Relaxed structures: CsZn4P2As

In CsZn4P2As, every P atom was replaced by N, Sb or Bi. Each began in the structure of CsZn4P2As, and the atoms and the lattice relaxed within its symmetry.

CsZn4P2As (P4/mmm), relaxed in MS0 (VASP):
{"group": "P4/mmm", "cell": {"a": 4.099, "c": 10.545}, "sites": [["As", "1b", 0, 0, 0.5], ["Cs", "1a", 0, 0, 0], ["P", "2h", 0.5, 0.5, 0.2216], ["Zn", "4i", 0, 0.5, 0.3414]]}

CsZn4P2As (P4/mmm), relaxed in B3LYP (VASP):
{"group": "P4/mmm", "cell": {"a": 4.191, "c": 10.89}, "sites": [["As", "1b", 0, 0, 0.5], ["Cs", "1a", 0, 0, 0], ["P", "2h", 0.5, 0.5, 0.2272], ["Zn", "4i", 0, 0.5, 0.3437]]}

CsZn4P2As (P4/mmm), relaxed in LDA (SIESTA):
{"group": "P4/mmm", "cell": {"a": 4.011, "c": 10.144}, "sites": [["As", "1b", 0, 0, 0.5], ["Cs", "1a", 0, 0, 0], ["P", "2h", 0.5, 0.5, 0.2096], ["Zn", "4i", 0, 0.5, 0.337]]}

CsZn4N2As (P4/mmm), relaxed in MS0 (VASP):
{"group": "P4/mmm", "cell": {"a": 3.787, "c": 9.825}, "sites": [["As", "1b", 0, 0, 0.5], ["Cs", "1a", 0, 0, 0], ["N", "2h", 0.5, 0.5, 0.2325], ["Zn", "4i", 0, 0.5, 0.3237]]}

CsZn4Sb2As (P4/mmm), relaxed in MS0 (VASP):
{"group": "P4/mmm", "cell": {"a": 4.368, "c": 11.103}, "sites": [["As", "1b", 0, 0, 0.5], ["Cs", "1a", 0, 0, 0], ["Sb", "2h", 0.5, 0.5, 0.2249], ["Zn", "4i", 0, 0.5, 0.3602]]}

CsZn4Bi2As (P4/mmm), relaxed in r2SCAN (GPAW):
{"group": "P4/mmm", "cell": {"a": 4.425, "c": 11.184}, "sites": [["As", "1b", 0, 0, 0.5], ["Bi", "2h", 0.5, 0.5, 0.2193], ["Cs", "1a", 0, 0, 0], ["Zn", "4i", 0, 0.5, 0.3629]]}

CsZn4Bi2As (P4/mmm), relaxed in MS0 (VASP):
{"group": "P4/mmm", "cell": {"a": 4.496, "c": 10.823}, "sites": [["As", "1b", 0, 0, 0.5], ["Bi", "2h", 0.5, 0.5, 0.2228], ["Cs", "1a", 0, 0, 0], ["Zn", "4i", 0, 0.5, 0.3681]]}

CsZn4Bi2As (P4/mmm), relaxed in LDA (SIESTA):
{"group": "P4/mmm", "cell": {"a": 4.346, "c": 10.707}, "sites": [["As", "1b", 0, 0, 0.5], ["Bi", "2h", 0.5, 0.5, 0.2085], ["Cs", "1a", 0, 0, 0], ["Zn", "4i", 0, 0.5, 0.3625]]}
